Relaxed structures: P4/mmm TaRu(101) on I4/mcm Hf2Si(001)

6 cells of TaRu(101) on 2 of Hf2Si(001), with [010] along [110]; the film is strained by +1.7% and +1.3% in the plane and −1.6% along its normal. The learned potential PET-MAD placed the film on the substrate, for up to three pairs of terminations. DFT then relaxed up to 6 Å on each side of the interface, with the rest of the substrate held and the rest of the film rigid, and the same atoms of each slab alone.

The interface (40 Hf, 36 Ru, 20 Si and 36 Ta atoms), relaxed in r2SCAN+rVV10:
132
Lattice="6.5379 6.5379 0 -6.5379 6.5379 0 0 0 38.4" pbc="T T F"
Si -0.002 0.005 6.746
Si -3.267 3.27 6.745
Si -0.002 6.543 6.746
Si -3.266 9.808 6.745
Hf -1.093 2.179 7.89
Hf 1.094 4.365 7.881
Hf -2.176 5.445 7.883
Hf 4.362 5.445 7.883
Hf -4.364 7.632 7.884
Hf 2.174 7.632 7.884
Hf -1.093 8.716 7.89
Hf 1.094 10.903 7.881
Si 0 0 9.195
Si -3.271 3.271 9.195
Si 3.267 3.271 9.195
Si 0 6.537 9.195
Hf 1.018 2.25 10.469
Hf -1.019 4.287 10.468
Hf -4.289 5.52 10.47
Hf 2.249 5.52 10.47
Hf -2.252 7.557 10.467
Hf 4.286 7.557 10.467
Hf 1.018 8.788 10.469
Hf -1.019 10.824 10.468
Si 0 0 11.78
Si -3.269 3.269 11.78
Si 3.269 3.269 11.78
Si 0 6.538 11.78
Hf -1.023 2.246 13.069
Hf 1.023 4.292 13.069
Hf -2.246 5.515 13.069
Hf 4.292 5.515 13.069
Hf -4.292 7.561 13.069
Hf 2.246 7.561 13.069
Hf -1.023 8.784 13.069
Hf 1.023 10.829 13.069
Si 0.001 0.005 14.345
Si -3.264 3.27 14.344
Si 3.264 3.267 14.345
Si -0.002 6.533 14.344
Hf 1.016 8.79 15.623
Hf -1.014 10.821 15.62
Hf 1.014 2.254 15.663
Hf -1.016 4.285 15.665
Hf -4.3 5.507 15.653
Hf 2.234 5.505 15.663
Hf -2.238 7.568 15.652
Hf 4.302 7.572 15.663
Si 0.004 6.548 16.976
Si -3.26 9.813 16.957
Si 3.258 9.802 16.976
Si -0.007 13.067 16.957
Hf -2.282 5.55 18.137
Hf 4.327 5.479 18.091
Hf -4.29 7.559 18.146
Hf 2.234 7.572 18.078
Hf -1.104 8.717 18.238
Hf 1.089 10.91 18.238
Hf -1.083 2.174 18.286
Hf 1.094 4.351 18.286
Ta 3.7 3.776 20.511
Ta 6.027 6.104 20.512
Ru 3.228 6.576 20.515
Ta 0.484 6.99 20.475
Ta 2.813 9.319 20.476
Ru -0.06 9.864 20.504
Ta -1.495 4.76 20.646
Ru -4.336 5.509 20.569
Ru -2.243 7.603 20.569
Ta 1.494 1.772 20.695
Ru -1.112 2.163 20.884
Ru 1.103 4.378 20.884
Ru 4.871 4.932 22.605
Ru 1.572 8.23 22.56
Ru -2.836 3.892 22.727
Ru -0.628 6.1 22.727
Ta -1.035 8.734 22.738
Ta 1.069 10.838 22.738
Ta -3.23 6.495 22.754
Ru -5.928 6.993 22.821
Ru -3.728 9.193 22.821
Ta 2.215 5.492 22.932
Ta 4.311 7.588 22.932
Ta -0.013 3.279 23.041
Ta 0.823 6.785 24.932
Ta 3.016 8.979 24.932
Ta -1.374 4.638 24.98
Ta -4.635 7.898 25.032
Ta -2.368 10.093 24.961
Ta -0.291 12.169 24.961
Ru -4.149 5.233 25.082
Ru -1.97 7.413 25.082
Ru 0.334 9.467 25.144
Ru -0.73 1.786 25.183
Ru 1.478 3.994 25.183
Ru 3.63 6.172 25.185
Ta 0.328 2.936 27.257
Ru -2.396 3.481 27.257
Ta 2.507 5.115 27.257
Ru -0.217 5.66 27.257
Ta -2.941 6.205 27.257
Ru -5.665 6.75 27.257
Ta 4.686 7.295 27.257
Ru 1.962 7.84 27.257
Ta -0.762 8.384 27.257
Ru -3.486 8.929 27.257
Ta 1.417 10.564 27.257
Ru -1.307 11.108 27.257
Ru -0.718 1.806 29.482
Ru 1.461 3.985 29.482
Ta -1.269 4.536 29.521
Ru -3.987 5.074 29.482
Ru 3.64 6.164 29.482
Ta 0.91 6.715 29.521
Ru -1.808 7.254 29.482
Ta -4.538 7.805 29.521
Ta 3.089 8.895 29.521
Ru 0.371 9.433 29.482
Ta -2.359 9.984 29.521
Ta -0.18 12.163 29.521
Ru -2.353 3.434 31.526
Ru -0.174 5.614 31.526
Ru -5.622 6.703 31.526
Ru 2.005 7.793 31.526
Ru -3.443 8.883 31.526
Ru -1.264 11.062 31.526
Ta 0.371 2.912 31.709
Ta 2.55 5.091 31.709
Ta -2.898 6.18 31.709
Ta 4.73 7.27 31.709
Ta -0.719 8.36 31.709
Ta 1.461 10.539 31.709

The strained slab of P4/mmm TaRu(101) alone (36 Ru and 36 Ta atoms), relaxed in r2SCAN+rVV10:
72
Lattice="6.5379 6.5379 0 -6.5379 6.5379 0 0 0 25.6" pbc="T T F"
Ta -1.621 4.88 7.209
Ta 0.558 7.059 7.209
Ta -4.89 8.149 7.209
Ta 2.738 9.239 7.209
Ta -2.711 10.328 7.209
Ta -0.531 12.508 7.209
Ru -1.069 2.148 7.415
Ru 1.111 4.327 7.415
Ru -4.338 5.417 7.415
Ru 3.29 6.507 7.415
Ru -2.158 7.596 7.415
Ru 0.021 9.776 7.415
Ta 0.012 3.246 9.425
Ru -2.715 3.794 9.412
Ta 2.192 5.426 9.425
Ru -0.536 5.973 9.412
Ta -3.257 6.515 9.425
Ru -5.984 7.063 9.412
Ta 4.371 7.605 9.425
Ru 1.644 8.153 9.412
Ta -1.077 8.694 9.425
Ru -3.805 9.242 9.412
Ta 1.102 10.874 9.425
Ru -1.625 11.421 9.412
Ru -1.082 2.161 11.562
Ru 1.097 4.34 11.562
Ru -4.351 5.43 11.562
Ru 3.276 6.52 11.562
Ru -2.172 7.61 11.562
Ru 0.007 9.789 11.562
Ta -1.591 4.85 11.737
Ta 0.588 7.029 11.737
Ta -4.86 8.119 11.737
Ta 2.768 9.209 11.737
Ta -2.68 10.299 11.737
Ta -0.501 12.478 11.737
Ta 0.375 2.885 13.906
Ru -2.35 3.43 13.906
Ta 2.554 5.064 13.906
Ru -0.17 5.609 13.906
Ta -2.895 6.154 13.906
Ru -5.619 6.699 13.906
Ta 4.733 7.243 13.906
Ru 2.009 7.788 13.906
Ta -0.715 8.333 13.906
Ru -3.439 8.878 13.906
Ta 1.464 10.512 13.906
Ru -1.26 11.057 13.906
Ru -0.671 1.754 16.132
Ru 1.508 3.934 16.132
Ru -3.941 5.023 16.132
Ru 3.687 6.113 16.132
Ru -1.761 7.202 16.132
Ru 0.418 9.382 16.132
Ta -1.223 4.485 16.171
Ta 0.957 6.664 16.171
Ta -4.492 7.754 16.171
Ta 3.136 8.843 16.171
Ta -2.312 9.933 16.171
Ta -0.133 12.112 16.171
Ru -2.307 3.383 18.176
Ru -0.127 5.562 18.176
Ru -5.576 6.652 18.176
Ru 2.052 7.742 18.176
Ru -3.396 8.831 18.176
Ru -1.217 11.011 18.176
Ta 0.418 2.86 18.359
Ta 2.597 5.04 18.359
Ta -2.851 6.129 18.359
Ta 4.777 7.219 18.359
Ta -0.672 8.308 18.359
Ta 1.508 10.488 18.359

The interface (40 Hf, 36 Ru, 20 Si and 36 Ta atoms), relaxed in r2SCAN+rVV10:
132
Lattice="6.5379 6.5379 0 -6.5379 6.5379 0 0 0 38.4" pbc="T T F"
Hf 1.061 2.208 7.098
Hf -1.063 4.332 7.098
Hf -4.329 5.481 7.1
Hf 2.209 5.481 7.1
Hf -2.206 7.6 7.094
Hf 4.332 7.6 7.094
Hf 1.061 8.745 7.098
Hf -1.063 10.87 7.098
Si -0.001 0 8.317
Si -3.268 3.268 8.317
Si -0.001 6.538 8.317
Si -3.268 9.806 8.317
Hf -1.027 2.243 9.576
Hf 1.025 4.297 9.572
Hf -2.242 5.51 9.574
Hf 4.296 5.51 9.574
Hf -4.295 7.565 9.573
Hf 2.243 7.565 9.573
Hf -1.027 8.781 9.576
Hf 1.025 10.835 9.572
Si -3.268 3.268 10.883
Si -6.536 6.538 10.883
Si 0.002 6.538 10.883
Si -3.268 9.806 10.883
Hf 1.023 2.246 12.182
Hf -1.023 4.292 12.182
Hf -4.292 5.515 12.182
Hf 2.246 5.515 12.182
Hf -2.246 7.561 12.182
Hf 4.292 7.561 12.182
Hf 1.023 8.784 12.182
Hf -1.023 10.829 12.182
Si 0.014 6.512 13.45
Si -3.243 9.792 13.45
Si -0.008 0.026 13.451
Si 3.242 9.814 13.451
Hf -1.078 2.263 14.756
Hf 1.057 4.234 14.756
Hf -2.249 5.511 14.766
Hf 4.295 5.517 14.765
Hf -4.297 7.571 14.751
Hf 2.235 7.565 14.751
Hf -0.966 8.749 14.757
Hf 1.006 10.884 14.755
Si -0.021 0.113 16.033
Si 0.084 6.454 15.996
Si -3.186 9.722 15.996
Si 3.155 9.826 16.033
Hf -1.111 4.237 17.272
Hf -4.321 5.652 17.272
Hf 4.153 7.588 17.272
Hf -0.97 10.916 17.273
Hf 2.308 5.276 17.376
Hf -2.009 7.497 17.376
Hf 1.089 2.303 17.495
Hf 0.963 8.717 17.496
Si 0.18 6.28 18.396
Si -3.014 9.625 18.396
Si -3.428 3.431 18.466
Si 6.374 6.694 18.467
Ta -1.827 2.074 19.99
Ta 0.141 4.281 20.034
Ta -1.016 9.66 20.033
Ta 1.188 11.624 19.985
Ru -2.629 4.928 20.145
Ru 4.873 5.893 20.144
Ta 2.263 6.545 20.06
Ta -3.283 7.538 20.058
Ru 0.705 1.425 20.335
Ru 2.625 3.853 20.344
Ru -0.59 7.175 20.344
Ru 1.845 9.094 20.337
Ru -1.047 3.263 22.21
Ru 0.001 10.848 22.208
Ru 1.13 5.444 22.306
Ru -4.271 6.393 22.278
Ru 3.409 7.532 22.281
Ru -2.18 8.669 22.305
Ta -3.638 3.697 22.425
Ta 3.903 4.784 22.422
Ta -1.523 5.899 22.423
Ta 6.105 6.9 22.424
Ta 1.71 2.567 22.474
Ta 0.696 8.092 22.472
Ta -1.748 1.791 24.506
Ta 0.402 3.981 24.519
Ta 2.569 6.143 24.537
Ta -2.885 7.228 24.537
Ta -0.721 9.394 24.518
Ta 1.469 11.545 24.505
Ru 0.982 1.155 24.73
Ru 3.137 3.375 24.749
Ru -0.115 6.661 24.749
Ru 2.105 8.815 24.73
Ru -2.275 4.456 24.753
Ru 5.342 5.535 24.753
Ta 2.081 2.269 26.831
Ru -0.643 2.813 26.831
Ta 4.26 4.448 26.831
Ru 1.536 4.993 26.831
Ta -1.188 5.537 26.831
Ru -3.912 6.082 26.831
Ta 6.44 6.627 26.831
Ru 3.715 7.172 26.831
Ta 0.991 7.717 26.831
Ru -1.733 8.262 26.831
Ta 3.171 9.896 26.831
Ru 0.446 10.441 26.831
Ru 1.035 1.138 29.056
Ru 3.214 3.317 29.056
Ta 0.484 3.868 29.095
Ru -2.234 4.407 29.056
Ru 5.393 5.497 29.056
Ta 2.663 6.048 29.095
Ru -0.055 6.586 29.056
Ta -2.785 7.137 29.095
Ta 4.842 8.227 29.095
Ru 2.125 8.766 29.056
Ta -0.606 9.317 29.095
Ta 1.573 11.496 29.095
Ru -0.6 2.767 31.1
Ru 1.579 4.946 31.1
Ru -3.869 6.036 31.1
Ru 3.758 7.125 31.1
Ru -1.69 8.215 31.1
Ru 0.489 10.394 31.1
Ta -0.055 0.065 31.283
Ta 2.124 2.244 31.283
Ta -3.324 3.334 31.283
Ta 4.304 4.423 31.283
Ta -1.145 5.513 31.283
Ta 1.035 7.692 31.283

The interface (40 Hf, 36 Ru, 20 Si and 36 Ta atoms), relaxed in r2SCAN+rVV10:
132
Lattice="6.5379 6.5379 0 -6.5379 6.5379 0 0 0 38.4" pbc="T T F"
Si -3.263 3.272 6.57
Si -3.263 9.809 6.57
Hf -1.093 2.21 7.788
Hf 1.098 4.335 7.781
Hf -2.211 5.446 7.787
Hf 4.327 5.446 7.787
Hf -4.334 7.634 7.782
Hf 2.204 7.634 7.782
Hf -1.093 8.748 7.788
Hf 1.098 10.873 7.781
Si 0.001 0 8.98
Si -3.27 3.27 9.041
Si 3.268 3.27 9.041
Si 0.001 6.538 8.98
Hf 1.019 2.244 10.285
Hf -1.017 4.294 10.284
Hf -4.294 5.521 10.287
Hf 2.244 5.521 10.287
Hf -2.245 7.556 10.282
Hf 4.293 7.556 10.282
Hf 1.019 8.781 10.285
Hf -1.017 10.832 10.284
Si 0.001 0 11.58
Si -3.267 3.269 11.614
Si 0.001 6.538 11.58
Si -3.267 9.807 11.614
Hf -1.023 2.246 12.887
Hf 1.023 4.292 12.887
Hf -2.246 5.515 12.887
Hf 4.292 5.515 12.887
Hf -4.292 7.561 12.887
Hf 2.246 7.561 12.887
Hf -1.023 8.784 12.887
Hf 1.023 10.829 12.887
Si 3.275 3.282 14.149
Si 3.269 9.791 14.148
Si -6.52 6.525 14.168
Si -0.021 6.544 14.175
Hf -1.042 4.291 15.425
Hf 2.218 5.51 15.442
Hf 4.303 7.522 15.432
Hf 1.038 2.243 15.468
Hf -4.253 5.492 15.46
Hf -2.251 7.599 15.468
Hf 1.02 8.783 15.47
Hf -1.02 10.836 15.465
Si 3.29 3.344 16.742
Si -0.066 6.53 16.729
Si 3.298 9.768 16.711
Si 0.061 13.007 16.678
Hf -0.976 1.976 17.991
Hf 0.873 4.265 17.952
Hf 2.097 7.482 18.024
Hf -4.34 7.645 18.026
Hf -0.954 8.855 18.036
Hf 1.227 11.002 18.134
Hf -2.175 5.518 18.245
Hf 4.432 5.575 18.211
Si 3.478 9.568 19.032
Si 3.16 3.423 19.094
Ta 1.47 5.46 20.489
Ta 3.634 7.493 20.539
Ta -0.858 3.306 20.557
Ru 6.21 6.851 20.592
Ta -4.262 6.368 20.66
Ru 0.709 8.121 20.714
Ta -2.039 8.359 20.688
Ta 0.045 10.703 20.74
Ru 1.747 2.606 20.776
Ru -3.831 3.902 20.946
Ru 4.062 4.651 20.929
Ru -1.351 5.837 20.866
Ru -2.021 2.132 22.744
Ru 2.305 6.495 22.761
Ru -3.258 7.576 22.837
Ta 0.597 1.423 22.86
Ru 0.274 4.176 22.919
Ta -0.32 6.869 22.935
Ta 1.887 9.091 22.918
Ru 1.16 11.909 22.924
Ta 2.947 3.676 22.993
Ta -2.494 4.807 23.007
Ta 5.042 5.891 23.024
Ru -0.865 9.561 22.997
Ta 3.681 7.238 25.04
Ta -0.749 2.828 25.084
Ta 1.574 5.193 25.094
Ta -3.93 6.189 25.067
Ta -1.879 8.251 25.111
Ta 0.464 10.578 25.105
Ru 1.921 2.434 25.151
Ru -3.351 3.408 25.246
Ru 0.885 7.876 25.154
Ru -0.095 0.117 25.296
Ru 4.323 4.429 25.285
Ru -1.115 5.533 25.262
Ta 1.009 1.208 27.362
Ru -1.716 1.753 27.362
Ta 3.188 3.387 27.362
Ru 0.464 3.932 27.362
Ta -2.26 4.477 27.362
Ru -4.984 5.022 27.362
Ta 5.367 5.567 27.362
Ru 2.643 6.111 27.362
Ta -0.081 6.656 27.362
Ru -2.805 7.201 27.362
Ta 2.098 8.835 27.362
Ru -0.626 9.38 27.362
Ru -0.037 0.078 29.588
Ru 2.142 2.257 29.588
Ta -0.589 2.808 29.626
Ru -3.306 3.346 29.588
Ru 4.321 4.436 29.588
Ta 1.591 4.987 29.626
Ru -1.127 5.526 29.588
Ta -3.857 6.077 29.626
Ta 3.77 7.166 29.626
Ru 1.052 7.705 29.588
Ta -1.678 8.256 29.626
Ta 0.501 10.435 29.626
Ru -1.673 1.706 31.631
Ru 0.507 3.885 31.631
Ru -4.942 4.975 31.631
Ru 2.686 6.065 31.631
Ru -2.762 7.154 31.631
Ru -0.583 9.334 31.631
Ta 1.052 1.183 31.815
Ta 3.231 3.363 31.815
Ta -2.217 4.452 31.815
Ta 5.411 5.542 31.815
Ta -0.038 6.632 31.815
Ta 2.142 8.811 31.815
